Relaxed structures: Fm-3m Rh(111) on I4/mmm Pt2Si(101)

7 cells of Rh(111) on 3 of Pt2Si(101), with [12-3] along [1-3-1]; the film is strained by +0.6% and −3.9% in the plane and +1.1% along its normal. The learned potential PET-MAD placed the film on the substrate, for up to three pairs of terminations. DFT then relaxed up to 6 Å on each side of the interface, with the rest of the substrate held and the rest of the film rigid, and the same atoms of each slab alone.

The interface (Pt24Rh42Si12), relaxed in r2SCAN+rVV10:
78
Lattice="5.9068 3.5694 0 -5.9068 3.5694 0 0 0 38.4" pbc="T T F"
Pt -1.972 1.586 7.103
Pt 1.966 1.586 7.103
Pt -0.003 5.156 7.103
Si -0.002 0.376 7.582
Si -1.97 3.946 7.582
Si 1.967 3.946 7.582
Pt -3.939 2.788 8.543
Pt -0.002 2.788 8.543
Pt 3.936 2.788 8.543
Pt -0.001 0.417 10.118
Pt -1.97 3.987 10.118
Pt 1.968 3.987 10.118
Si -3.939 2.768 10.951
Si -0.001 2.768 10.951
Si 3.937 2.768 10.951
Pt -1.969 1.553 11.756
Pt 1.969 1.553 11.756
Pt 0 5.122 11.756
Pt -3.938 2.639 13.398
Pt 0 2.639 13.398
Pt 3.938 2.639 13.398
Si -1.97 1.426 14.19
Si 1.964 1.426 14.198
Si 0.004 5.005 14.198
Pt 0.001 0.235 15.048
Pt -1.966 3.815 15.037
Pt 1.963 3.786 15.025
Pt -1.994 1.451 16.558
Pt 1.954 1.459 16.609
Pt 0.035 5.035 16.595
Si -1.991 3.913 17.568
Si 1.955 3.853 17.648
Si 0.031 0.306 17.698
Pt -0.06 2.651 18.069
Pt 3.957 2.679 18.077
Pt -3.911 2.645 18.151
Rh -0.981 0.836 20.049
Rh -1.87 3.39 20.017
Rh -0.169 5.457 20.204
Rh -4.402 3.912 20.407
Rh 2.371 4.868 20.367
Rh 3.169 2.348 20.455
Rh 0.701 2.912 20.454
Rh 0.389 1.386 22.532
Rh -2.119 1.91 22.49
Rh 4.633 2.935 22.498
Rh -0.458 3.953 22.494
Rh -2.972 4.426 22.528
Rh 1.24 5.964 22.53
Rh 2.095 3.435 22.569
Rh 1.822 1.918 24.736
Rh -0.713 2.438 24.715
Rh -3.241 2.936 24.721
Rh 3.52 3.963 24.724
Rh 0.979 4.471 24.722
Rh -1.554 4.978 24.707
Rh 0.134 7.017 24.709
Rh -0.98 0.926 26.937
Rh 3.239 2.455 26.937
Rh 0.708 2.965 26.937
Rh -1.824 3.475 26.937
Rh -4.355 3.985 26.937
Rh 2.396 5.005 26.937
Rh -0.136 5.515 26.937
Rh 0.434 1.442 29.119
Rh -2.097 1.952 29.119
Rh 4.654 2.972 29.119
Rh 2.122 3.482 29.119
Rh -0.409 3.992 29.119
Rh -2.941 4.502 29.119
Rh 1.278 6.031 29.119
Rh 1.852 1.967 31.286
Rh -0.679 2.477 31.286
Rh -3.211 2.987 31.286
Rh -5.742 3.497 31.286
Rh 3.54 4.007 31.286
Rh 1.009 4.517 31.286
Rh -1.523 5.027 31.286

The strained slab of Fm-3m Rh(111) alone (Rh42), relaxed in r2SCAN+rVV10:
42
Lattice="5.9068 3.5694 0 -5.9068 3.5694 0 0 0 24" pbc="T T F"
Rh -1.002 0.888 6.542
Rh 3.217 2.417 6.543
Rh 0.686 2.928 6.542
Rh -1.845 3.437 6.542
Rh -4.376 3.946 6.542
Rh 2.374 4.966 6.542
Rh -0.158 5.478 6.542
Rh 0.419 1.421 8.708
Rh -2.113 1.931 8.708
Rh 4.638 2.951 8.708
Rh 2.106 3.461 8.709
Rh -0.425 3.97 8.708
Rh -2.957 4.48 8.708
Rh 1.262 6.01 8.709
Rh 1.838 1.954 10.892
Rh -0.693 2.464 10.891
Rh -3.225 2.974 10.891
Rh -5.756 3.484 10.892
Rh 3.526 3.993 10.892
Rh 0.994 4.503 10.892
Rh -1.537 5.013 10.892
Rh -0.96 0.954 13.109
Rh 3.259 2.484 13.109
Rh 0.727 2.994 13.109
Rh -1.804 3.504 13.109
Rh -4.336 4.013 13.109
Rh 2.415 5.033 13.109
Rh -0.117 5.543 13.109
Rh 0.454 1.47 15.29
Rh -2.078 1.98 15.29
Rh 4.673 3 15.29
Rh 2.142 3.51 15.29
Rh -0.39 4.02 15.29
Rh -2.921 4.53 15.29
Rh 1.298 6.06 15.29
Rh 1.872 1.996 17.458
Rh -0.66 2.506 17.458
Rh -3.191 3.015 17.458
Rh -5.723 3.525 17.458
Rh 3.559 4.035 17.458
Rh 1.028 4.545 17.458
Rh -1.504 5.055 17.458
